Relaxed crystal structures

Co2Ta9S6 (P-62m), relaxed in r2SCAN:
{"group": "P-62m", "cell": {"a": 10.224, "c": 3.346}, "sites": [["Co", "2c", "1/3", "2/3", 0], ["Ta", "3f", 0.4556, 0, 0], ["Ta", "6k", 0.2002, 0.737, 0.5], ["S", "3f", 0.7037, 0, 0], ["S", "3g", 0.2728, 0, 0.5]]}

KCo2S2 (I4/mmm), relaxed in PBE:
{"group": "I4/mmm", "cell": {"a": 3.742, "c": 12.71}, "sites": [["K", "2a", 0, 0, 0], ["Co", "4d", 0, 0.5, 0.25], ["S", "4e", 0, 0, 0.3438]]}

CsCo2S3 (Cmcm), relaxed in r2SCAN:
{"group": "Cmcm", "cell": {"a": 9.545, "b": 12.016, "c": 5.313}, "sites": [["Cs", "4c", 0.5, 0.1721, 0.25], ["Co", "8e", 0.3589, 0.5, 0], ["S", "4c", 0.5, 0.6027, 0.25], ["S", "8g", 0.2365, 0.3931, 0.25]]}

CsCoS2 (C2/c), relaxed in r2SCAN:
{"group": "C2/c", "cell": {"a": 7.45, "b": 12.268, "c": 5.435, "beta": 111.06}, "sites": [["Cs", "4e", 0, 0.3534, 0.25], ["Co", "4e", 0, 0.9988, 0.25], ["S", "8f", 0.1758, 0.0983, 0.0887]]}

CsCoS2 (Immm), relaxed in r2SCAN:
{"group": "Immm", "cell": {"a": 7.086, "b": 12.107, "c": 5.369}, "sites": [["Cs", "4g", 0, 0.3282, 0], ["Co", "4i", 0, 0, 0.25], ["S", "4e", 0.243, 0, 0], ["S", "4h", 0, 0.1449, 0.5]]}

Cs2CoS3 (C2/m), relaxed in r2SCAN:
{"group": "C2/m", "cell": {"a": 13.831, "b": 7.112, "c": 10.042, "beta": 126.4}, "sites": [["Cs", "4i", 0.2069, 0, 0.8171], ["Cs", "4i", 0.4191, 0, 0.6413], ["Co", "4i", 0.104, 0, 0.1614], ["S", "4i", 0.2791, 0, 0.2178], ["S", "4i", 0.1044, 0, 0.3738], ["S", "4g", 0, 0.2406, 0]]}

Cs3Co2S5 (C2/m), relaxed in r2SCAN:
{"group": "C2/m", "cell": {"a": 13.587, "b": 7.123, "c": 13.481, "beta": 105.33}, "sites": [["Cs", "4i", 0.3716, 0, 0.0664], ["Cs", "4i", 0.1265, 0, 0.6958], ["Cs", "4i", 0.3824, 0, 0.5871], ["Co", "4i", 0.0637, 0, 0.0945], ["Co", "4i", 0.1905, 0, 0.2883], ["S", "4i", 0.353, 0, 0.3221], ["S", "4i", 0.1357, 0, 0.4227], ["S", "4i", 0.1051, 0, 0.9473], ["S", "8j", 0.1282, 0.2413, 0.187]]}

K5Co2S6 (C2/m), relaxed in r2SCAN:
{"group": "C2/m", "cell": {"a": 8.048, "b": 12.136, "c": 7.886, "beta": 102.26}, "sites": [["K", "4g", 0, 0.3042, 0], ["K", "4h", 0, 0.1682, 0.5], ["K", "2d", 0.5, 0, 0.5], ["Co", "4i", 0.139, 0, 0.1374], ["S", "8j", 0.258, 0.1498, 0.2576], ["S", "4i", 0.1405, 0, 0.8503]]}

Rb5Co2S6 (C2/m), relaxed in r2SCAN:
{"group": "C2/m", "cell": {"a": 8.438, "b": 12.42, "c": 8.222, "beta": 102.81}, "sites": [["Rb", "4g", 0, 0.308, 0], ["Rb", "4h", 0, 0.1676, 0.5], ["Rb", "2d", 0.5, 0, 0.5], ["Co", "4i", 0.135, 0, 0.1349], ["S", "8j", 0.2507, 0.1458, 0.2521], ["S", "4i", 0.133, 0, 0.8582]]}

K5Co2S6 (C2/m), relaxed in PBE:
{"group": "C2/m", "cell": {"a": 8.067, "b": 12.484, "c": 7.833, "beta": 102.58}, "sites": [["K", "4g", 0, 0.3018, 0], ["K", "4h", 0, 0.173, 0.5], ["K", "2d", 0.5, 0, 0.5], ["Co", "4i", 0.1365, 0, 0.1347], ["S", "8j", 0.2559, 0.1474, 0.2553], ["S", "4i", 0.1336, 0, 0.8537]]}

K5Co2S6 (Cm), relaxed in r2SCAN:
{"group": "Cm", "cell": {"a": 7.988, "b": 12.153, "c": 7.858, "beta": 102.94}, "sites": [["K", "4b", 0, 0.3015, 0], ["K", "4b", 0.017, 0.1684, 0.517], ["K", "2a", 0.5716, 0, 0.4343], ["Co", "2a", 0.1434, 0, 0.1526], ["Co", "2a", 0.8596, 0, 0.8727], ["S", "4b", 0.2678, 0.1495, 0.2693], ["S", "4b", 0.7405, 0.1473, 0.7447], ["S", "2a", 0.1415, 0, 0.8644], ["S", "2a", 0.8597, 0, 0.1627]]}
